Relaxed structures: Pmn21 TaIrTe4(001) on I41md TaP(101)

2 cells of TaIrTe4(001) on 5 of TaP(101), with [100] along [1-3-1]; the film is strained by +4.9% and −2.3% in the plane and −1.0% along its normal. The learned potential PET-MAD placed the film on the substrate, for up to three pairs of terminations. DFT then relaxed up to 6 Å on each side of the interface, with the rest of the substrate held and the rest of the film rigid, and the same atoms of each slab alone.

The interface (8 Ir, 40 P, 48 Ta and 32 Te atoms), relaxed in r2SCAN+rVV10:
128
Lattice="-4.9765 -5.9123 0 11.6119 -5.9123 0 0 0 38.4" pbc="T T F"
P 4.964 -10.051 7.059
P -3.33 -4.138 7.059
P -0.012 -4.138 7.059
P 3.305 -4.138 7.059
P 6.623 -4.138 7.059
Ta -3.317 -6.183 8.292
Ta 0 -6.183 8.292
Ta 3.318 -6.183 8.292
Ta 6.636 -6.183 8.292
Ta 9.954 -6.183 8.292
Ta 3.317 -9.549 8.914
Ta 6.635 -9.549 8.914
Ta -1.659 -3.637 8.914
Ta 1.659 -3.637 8.914
Ta 4.976 -3.637 8.914
P 1.659 -7.679 9.393
P 4.977 -7.679 9.393
P 8.295 -7.679 9.393
P 0 -1.767 9.393
P 3.318 -1.767 9.393
P 4.976 -10.852 10.325
P -3.319 -4.939 10.325
P -0.001 -4.939 10.325
P 3.317 -4.939 10.325
P 6.635 -4.939 10.325
Ta 0.001 -7.256 11.321
Ta 3.318 -7.256 11.321
Ta 6.636 -7.256 11.321
Ta 9.954 -7.256 11.321
Ta 1.66 -1.344 11.321
Ta 6.636 -10.424 12.14
Ta -1.658 -4.511 12.14
Ta 1.659 -4.511 12.14
Ta 4.977 -4.511 12.14
Ta 8.295 -4.511 12.14
P 1.659 -8.611 12.652
P 4.976 -8.611 12.652
P 8.294 -8.611 12.652
P 0 -2.698 12.652
P 3.318 -2.699 12.652
P -3.318 -5.887 13.448
P 0 -5.887 13.448
P 3.318 -5.887 13.448
P 6.635 -5.887 13.448
P 9.953 -5.887 13.448
Ta -0.007 -8.165 14.526
Ta 3.313 -8.167 14.513
Ta 6.642 -8.174 14.511
Ta -1.652 -2.257 14.53
Ta 1.658 -2.256 14.533
Ta 6.641 -11.383 15.32
Ta -1.651 -5.459 15.319
Ta 4.974 -5.457 15.306
Ta 8.294 -5.462 15.306
Ta 1.658 -5.45 15.313
P 4.976 -9.557 15.808
P 8.308 -9.552 15.832
P 6.631 -3.634 15.819
P -0.001 -3.631 15.869
P 3.309 -3.633 15.851
P 6.644 -6.853 16.637
P 3.326 -6.824 16.648
P -0.003 -6.81 16.673
P 9.924 -6.833 16.682
P 1.675 -0.923 16.68
Ta 3.305 -9.119 17.632
Ta 6.621 -9.148 17.645
Ta -1.638 -3.205 17.739
Ta 1.681 -3.197 17.733
Ta 4.993 -3.196 17.661
Ta 1.681 -6.359 18.439
Ta 5.014 -6.414 18.405
Ta -1.66 -6.379 18.519
Ta 8.233 -6.326 18.462
Ta -0.019 -0.424 18.469
P -3.322 -4.638 18.813
P 4.933 -10.479 18.886
P 6.569 -4.55 18.936
P 0.026 -4.588 19.009
P 3.353 -4.599 18.989
Te 8.988 -8.207 20.493
Te 5.318 -7.911 20.966
Te 1.791 -7.13 21.097
Te 6.494 -11.614 21.342
Te -1.824 -6.432 21.536
Te 4.359 -4.277 21.481
Te 7.866 -5.047 21.57
Te 0.73 -3.651 21.687
Ta 7.314 -9.127 22.608
Ir -0.064 -7.97 22.778
Ta 3.331 -8.365 22.904
Ta 9.532 -7.01 22.909
Ir 2.483 -5.253 22.98
Ir -1.476 -4.148 22.992
Ir 1.085 -1.388 23.017
Ta 5.651 -6.194 23.068
Te 4.951 -10.322 24.208
Te 0.229 -5.841 24.293
Te 2.876 -2.916 24.285
Te -3.396 -5.126 24.494
Te 6.256 -3.706 24.459
Te 7.471 -7.413 24.75
Te -0.636 -2.355 24.795
Te 3.708 -6.608 24.953
Te 5.49 -8.352 27.687
Te -1.391 -7.036 27.725
Te 7.978 -5.396 27.687
Te 1.097 -4.08 27.725
Te -2.539 -3.214 28.147
Te -0.051 -0.258 28.147
Te 2.058 -7.671 28.334
Te 4.546 -4.715 28.334
Ta 4.75 -10.254 29.545
Ta 7.238 -7.298 29.545
Ir 0.329 -5.993 29.534
Ir 2.817 -3.037 29.534
Ta -2.661 -5.688 29.622
Ta -0.173 -2.732 29.622
Ir 4.235 -7.006 29.681
Ir 6.724 -4.05 29.681
Te 0.023 -8.288 30.921
Te 2.511 -5.332 30.921
Te 7.112 -9.777 31.036
Te 9.601 -6.821 31.036
Te 3.497 -8.955 31.486
Te 5.985 -5.999 31.486
Te -0.93 -4.627 31.491
Te 1.558 -1.671 31.491

The strained slab of Pmn21 TaIrTe4(001) alone (8 Ir, 8 Ta and 32 Te atoms), relaxed in r2SCAN+rVV10:
48
Lattice="-4.9765 -5.9123 0 11.6119 -5.9123 0 0 0 24" pbc="T T F"
Te 6.373 -11.521 6.702
Te 8.861 -8.565 6.702
Te 1.655 -6.926 6.849
Te 4.143 -3.97 6.849
Te 5.228 -7.783 7.229
Te 7.716 -4.827 7.229
Te -1.835 -6.311 7.342
Te 0.654 -3.355 7.342
Ta 7.099 -9.611 8.574
Ir -0.095 -7.929 8.636
Ta 9.587 -6.654 8.574
Ir 2.393 -4.973 8.636
Ir -1.539 -4.012 8.694
Ir 0.949 -1.056 8.694
Ta 2.897 -8.266 8.767
Ta 5.385 -5.309 8.767
Te 0.199 -5.632 9.977
Te 2.687 -2.676 9.977
Te 4.763 -10.097 10.085
Te 7.251 -7.141 10.085
Te -3.271 -5.035 10.496
Te -0.783 -2.079 10.496
Te 3.608 -6.342 10.625
Te 6.097 -3.386 10.625
Te 5.609 -8.323 13.375
Te -1.271 -7.007 13.414
Te 8.098 -5.367 13.375
Te 1.217 -4.051 13.414
Te -2.419 -3.184 13.835
Te 0.069 -0.228 13.835
Te 2.178 -7.642 14.022
Te 4.666 -4.686 14.022
Ta 4.87 -10.224 15.233
Ta 7.358 -7.268 15.233
Ir 0.449 -5.964 15.223
Ir 2.937 -3.007 15.223
Ta -2.542 -5.659 15.31
Ta -0.053 -2.703 15.31
Ir 4.355 -6.976 15.369
Ir 6.843 -4.02 15.369
Te 0.142 -8.258 16.609
Te 2.631 -5.302 16.609
Te 7.232 -9.747 16.724
Te 9.72 -6.791 16.724
Te 3.617 -8.926 17.174
Te 6.105 -5.97 17.174
Te -0.811 -4.597 17.179
Te 1.678 -1.641 17.179

The interface (8 Ir, 40 P, 48 Ta and 32 Te atoms), relaxed in r2SCAN+rVV10:
128
Lattice="-4.9765 -5.9123 0 11.6119 -5.9123 0 0 0 38.4" pbc="T T F"
Ta -3.321 -5.976 7.188
Ta -0.003 -5.976 7.188
Ta 3.314 -5.976 7.188
Ta 6.632 -5.976 7.188
Ta 9.95 -5.976 7.188
Ta 3.318 -9.58 7.865
Ta 6.635 -9.58 7.865
Ta -1.659 -3.668 7.865
Ta 1.659 -3.668 7.865
Ta 4.976 -3.668 7.865
P 1.659 -7.64 8.14
P 4.977 -7.64 8.14
P 8.294 -7.64 8.14
P 0 -1.728 8.14
P 3.318 -1.728 8.14
P 4.976 -10.787 9.259
P -3.318 -4.875 9.259
P 0 -4.875 9.259
P 3.318 -4.875 9.259
P 6.635 -4.875 9.259
Ta 0.001 -7.22 10.141
Ta 3.318 -7.22 10.141
Ta 6.636 -7.22 10.141
Ta 9.954 -7.22 10.141
Ta 1.659 -1.307 10.141
Ta 6.636 -10.383 11.047
Ta -1.658 -4.471 11.047
Ta 1.659 -4.471 11.047
Ta 4.977 -4.471 11.047
Ta 8.295 -4.471 11.047
P 1.658 -8.543 11.503
P 4.976 -8.543 11.503
P 8.294 -8.543 11.503
P -0.001 -2.63 11.503
P 3.317 -2.63 11.503
P -3.318 -5.887 12.31
P 0 -5.887 12.31
P 3.318 -5.887 12.31
P 6.635 -5.887 12.31
P 9.953 -5.887 12.31
Ta 0 -8.171 13.37
Ta 3.318 -8.171 13.37
Ta 6.635 -8.171 13.37
Ta -1.659 -2.258 13.37
Ta 1.659 -2.258 13.37
Ta 6.638 -11.359 14.172
Ta -1.653 -5.451 14.176
Ta 4.972 -5.452 14.176
Ta 1.657 -5.45 14.175
Ta 8.299 -5.449 14.175
P 4.977 -9.537 14.709
P 8.302 -9.542 14.708
P 0.006 -3.627 14.709
P 3.317 -3.626 14.712
P 6.638 -3.628 14.7
P 0.005 -6.829 15.517
P 3.311 -6.83 15.508
P 6.641 -6.835 15.496
P 9.973 -6.837 15.494
P 1.665 -0.922 15.505
Ta 3.309 -9.105 16.619
Ta 6.646 -9.114 16.623
Ta -1.644 -3.203 16.62
Ta 1.651 -3.191 16.644
Ta 4.99 -3.206 16.613
Ta 4.96 -6.355 17.348
Ta 8.305 -6.368 17.334
Ta -1.667 -6.373 17.378
Ta 1.647 -6.382 17.386
Ta 0.012 -0.467 17.351
P 4.957 -10.459 17.888
P -3.327 -4.551 17.914
P -0.013 -4.56 17.943
P 3.306 -4.556 17.886
P 6.64 -4.556 17.895
P 9.931 -7.754 18.63
P 6.617 -7.708 18.615
P -0.071 -7.812 18.66
P 3.331 -7.75 18.674
P 1.61 -1.843 18.668
Te 5.595 -11.139 20.924
Te 8.021 -8.233 20.989
Te 3.327 -3.519 21.03
Te 0.844 -6.433 21.093
Te 6.922 -4.363 21.425
Te 4.39 -7.421 21.473
Te -2.618 -5.88 21.605
Te -0.143 -2.937 21.615
Ta 8.81 -6.276 22.772
Ta 6.301 -9.309 22.851
Ir -0.874 -7.514 22.871
Ta 4.563 -4.879 22.925
Ir 1.657 -4.564 22.914
Ta 2.044 -7.809 23.009
Ir -2.31 -3.603 23.014
Ir 0.161 -0.63 22.974
Te 6.411 -6.764 24.2
Te -0.55 -5.232 24.238
Te 1.914 -2.255 24.237
Te 3.918 -9.716 24.277
Te 7.57 -10.57 24.794
Te 10.027 -7.563 24.754
Te 5.287 -3.02 24.838
Te 2.863 -5.952 24.865
Te 4.865 -7.944 27.648
Te 7.353 -4.988 27.648
Te -2.016 -6.628 27.686
Te 0.473 -3.672 27.686
Te 8.448 -8.718 28.108
Te 10.936 -5.762 28.108
Te 1.434 -7.263 28.294
Te 3.922 -4.307 28.294
Ta 4.125 -9.846 29.506
Ta 6.614 -6.89 29.506
Ir -0.295 -5.585 29.495
Ir 2.193 -2.629 29.495
Ir 3.611 -6.598 29.642
Ta -3.286 -5.28 29.583
Ir 6.099 -3.642 29.642
Ta -0.798 -2.324 29.583
Te -0.602 -7.88 30.882
Te 1.886 -4.924 30.882
Te 6.488 -9.369 30.997
Te 8.976 -6.413 30.997
Te 2.872 -8.547 31.447
Te 5.361 -5.591 31.447
Te -1.555 -4.219 31.452
Te 0.933 -1.263 31.452
